Crystal record: K2ZrPoO6 (Fm-3m)

This crystal was built from K2HfPoO6 (Fm-3m; itself a constructed crystal) by replacing Hf by Zr.

How was it computed?
We optimised the atoms and lattice with plane-wave r2SCAN in VASP, keeping the symmetry. For comparison we relaxed it with the hybrid HSE06 (VASP) and PBEsol (VASP).

Computing times, on virtual CPUs of a shared Intel Xeon server
Method | k-points | One run
r2SCAN (VASP) | 5×5×5 | 2.1 min on 1 CPU
PBEsol (VASP) | 5×5×5 | 55 s on 1 CPU
SCAN (VASP) | 5×5×5 | 2.3 min on 1 CPU
SCAN+rVV10 (VASP) | 5×5×5 | 2.9 min on 1 CPU
DSH (VASP) | 3×3×3 | 4.6 min on 6 CPUs
HSE06 (VASP) | 3×3×3 | 4.7 min on 16 CPUs
One run is the wall time to compute the 10-atom cell from scratch, at fixed geometry with those k-points, plus any analysis of its bands, orbitals and charges, which differs between methods. One run of DSH (VASP) leaves out the run for its permittivity. Semilocal runs correct the energies, forces and stresses of HSE06 (VASP) for a coarse k-mesh, and a single run's time leaves them out.

Spin-orbit coupling splits the 6p bands of Po by 2 eV or more, so the gaps, masses and densities of states of a method without it are rough. The HSE06 k-mesh is coarse, which can put its gap about 0.05 eV off.

What does the calculation predict?
Property | r2SCAN | HSE06 | PBEsol
Band gap (eV) | 1.00 | 2.29 | 0.53
Formation energy (eV/atom) | −2.096 | −1.924 | −1.966
Volume per atom (Å³) | 14.01 | 13.83 | 13.95
Bulk modulus (GPa) | 148 | n/a | 143
Harmonic-mean electron mass (m_e) | 0.336 | 0.339 | 0.326
Shear modulus (GPa) | 100 | n/a | 95

In r2SCAN the gap is nearly direct; the valence edge is mainly O p; the conduction edge is mainly O p, Zr d and Po s. The hybrid DSH in the program VASP disagrees on the band gap, giving 3.05 eV.

What is known of its stability?
At 0 K, PBEsol finds no imaginary vibration at the zone centre.

Where are the atoms?
The crystal is cubic (Fm-3m). Its primitive cell in POSCAR format:
K2ZrPoO6
1.0
0 4.1218 4.1218
4.1218 0 4.1218
4.1218 4.1218 0
O K Zr Po
6 2 1 1
Direct
0.7469 0.2531 0.2531
0.2531 0.7469 0.7469
0.2531 0.7469 0.2531
0.7469 0.2531 0.7469
0.2531 0.2531 0.7469
0.7469 0.7469 0.2531
0.25 0.25 0.25
0.75 0.75 0.75
0 0 0
0.5 0.5 0.5